Relaxed surfaces of BaSrNI (R-3m)

Miller indices refer to the conventional cell with roughly a = 4.1 Å, c = 48.7 Å. A slab's termination, or an adsorbate's site, needn't be the most stable one. Unless it was free, the lattice is the bulk crystal's, which may come from another functional.

A (01-18) slab (8 Ba, 8 I, 8 N and 8 Sr atoms), relaxed in r2SCAN+rVV10:
32
Lattice="4.0782 0 0 0 18.5716 0 0 0 25.6773" pbc="T T F"
I 2.039 7.603 7.776
Ba 0 4.393 7.926
I 2.039 16.89 7.988
Sr 0 13.992 8.204
Ba 0 10.574 8.522
N 2.039 2.799 8.63
N 2.039 12.475 8.64
Sr 0 1.017 8.776
I 0 5.716 11.101
Sr 2.039 12.239 11.099
Ba 2.039 2.776 11.202
N 0 10.491 11.306
I 0 15.044 11.307
N 0 0.829 11.35
Ba 2.039 8.687 11.501
Sr 2.039 17.778 11.659
Sr 0 10.41 14.018
Ba 0 0.929 14.176
N 2.039 8.787 14.327
I 2.039 13.144 14.371
N 2.039 17.696 14.371
Ba 0 6.84 14.476
I 2.039 3.9 14.576
Sr 0 15.949 14.578
Sr 2.039 8.599 16.902
N 0 6.817 17.048
N 0 15.713 17.037
Ba 2.039 17.614 17.155
Sr 2.039 14.195 17.474
I 0 11.297 17.689
Ba 2.039 5.223 17.752
I 0 2.013 17.902

A (0 1 -1 11) slab (16 Ba, 16 I, 16 N and 16 Sr atoms), relaxed in r2SCAN+rVV10:
64
Lattice="8.1564 0 0 2.0391 20.5889 0 0 0 26.7828" pbc="T T F"
I 8.156 0.49 7.607
Ba 2.039 6.303 8.5
Ba 6.115 6.292 8.471
Sr 1.97 2.865 8.771
Sr 6.185 2.861 8.775
I 4.078 9.376 8.838
I 8.155 9.379 8.835
N 4.078 4.565 8.884
N 8.156 4.613 8.965
Ba 2.039 12.129 10.14
Ba 6.117 12.131 10.134
Sr 2.039 15.525 10.193
Sr 6.117 15.523 10.206
I 4.098 18.374 10.325
I 8.137 18.374 10.324
N 4.076 13.963 10.495
N 8.158 13.963 10.495
Sr 8.157 0.464 11.2
N 2.043 2.167 11.246
N 6.113 2.167 11.247
Sr 4.078 0.459 11.324
Ba 4.077 4.092 11.417
Ba 8.156 4.119 11.485
I 6.112 7.024 11.81
I 2.043 7.029 11.854
Ba 4.094 9.886 12.788
Ba 8.14 9.885 12.787
N 2.039 11.677 12.9
N 6.117 11.686 12.89
Sr 4.085 13.449 12.928
Sr 8.149 13.449 12.928
I 2.039 16.15 13.382
I 6.117 16.143 13.401
N 4.079 0.027 13.883
N 8.156 0.017 13.892
Sr 4.072 18.843 13.855
Sr 8.163 18.843 13.855
Ba 2.023 1.817 13.995
Ba 6.133 1.819 13.996
I 4.074 4.674 14.929
I 8.162 4.679 14.973
Ba 6.117 7.585 15.298
Ba 2.04 7.611 15.366
N 4.075 9.536 15.537
N 8.16 9.537 15.535
Sr 2.039 11.244 15.459
Sr 6.117 11.24 15.583
N 4.081 18.329 16.288
N 8.155 18.33 16.288
I 4.059 13.919 16.458
I 8.176 13.918 16.459
Sr 2.039 16.769 16.577
Sr 6.117 16.767 16.59
Ba 2.039 20.161 16.649
Ba 6.118 20.164 16.642
N 6.118 7.091 17.818
I 2.039 2.327 17.945
I 6.118 2.324 17.948
N 2.039 7.138 17.899
Sr 4.147 8.838 18.012
Sr 8.088 8.842 18.007
Ba 4.078 5.4 18.283
Ba 8.159 5.411 18.312
I 6.117 11.214 19.176

A (01-15) slab (16 Ba, 16 I, 16 N and 16 Sr atoms), relaxed in r2SCAN+rVV10 with the first 26 atoms held:
64
Lattice="8.1564 0 0 2.0391 17.0544 0 0 0 29.0591" pbc="T T F"
N 4.078 11.459 12.114
N 8.156 11.459 12.114
Ba 2.039 9.673 12.711
Ba 6.117 9.673 12.711
I 4.078 6.699 12.872
I 8.156 6.699 12.872
Ba 2.039 3.725 13.033
Ba 6.117 3.725 13.033
N 4.078 1.938 13.63
N 8.156 1.938 13.63
Sr 2.039 0.323 14.29
Sr 6.117 0.323 14.29
I 2.039 14.616 14.53
I 6.117 14.616 14.53
Sr 4.078 11.856 14.769
Sr 8.156 11.856 14.769
N 2.039 10.24 15.429
N 6.117 10.24 15.429
Ba 4.078 8.454 16.026
Ba 8.156 8.454 16.026
I 2.039 5.48 16.187
I 6.117 5.48 16.187
Ba 4.078 2.506 16.348
Ba 8.156 2.506 16.348
N 2.039 0.719 16.945
N 6.117 0.719 16.945
I 2.036 16.648 7.335
Sr 3.989 14.089 8.331
Sr 8.241 14.087 8.331
I 2.04 7.914 9.143
I 6.116 7.905 9.126
N 2.037 12.723 9.115
N 6.115 12.805 9.073
Ba 4.086 10.886 9.421
Ba 8.149 10.883 9.422
Ba 4.078 4.885 9.686
Ba 8.156 4.893 9.692
N 2.04 3.348 10.525
N 6.116 3.349 10.525
Sr 8.157 1.628 10.866
Sr 4.078 1.648 11
I 4.096 15.946 11.086
I 8.139 15.945 11.085
Sr 6.117 13.104 11.528
Sr 2.039 13.078 11.562
Sr 2.039 16.129 17.531
Sr 6.117 16.155 17.497
I 4.06 13.287 17.973
I 8.174 13.288 17.974
Sr 2.039 10.53 18.059
Sr 6.117 10.551 18.193
N 4.077 8.83 18.534
N 8.158 8.829 18.534
Ba 2.039 7.293 19.373
Ba 6.117 7.285 19.367
Ba 2.031 1.292 19.638
Ba 6.125 1.295 19.637
I 4.077 4.264 19.916
I 8.158 4.274 19.933
N 6.119 16.51 19.944
N 2.042 16.428 19.986
Sr 4.168 15.144 20.728
Sr 8.071 15.146 20.728
I 6.12 12.584 21.724

A (0001) slab (4 Ba, 4 I, 4 N and 4 Sr atoms), relaxed in r2SCAN+rVV10:
16
Lattice="4.0782 0 0 0 7.0636 0 0 0 31.8064" pbc="T T F"
I 0 0.036 8.065
Ba 2.039 1.16 10.612
Ba 0 4.726 10.638
N 0 2.371 12.134
N 2.039 5.869 12.072
Sr 0 0.019 13.385
Sr 2.039 3.517 13.397
I 2.039 1.177 15.903
I 0 4.709 15.903
Sr 0 2.336 18.421
Sr 2.039 5.901 18.409
N 2.039 3.549 19.735
N 0 7.047 19.673
Ba 2.039 1.195 21.194
Ba 0 4.692 21.168
I 0 2.319 23.741
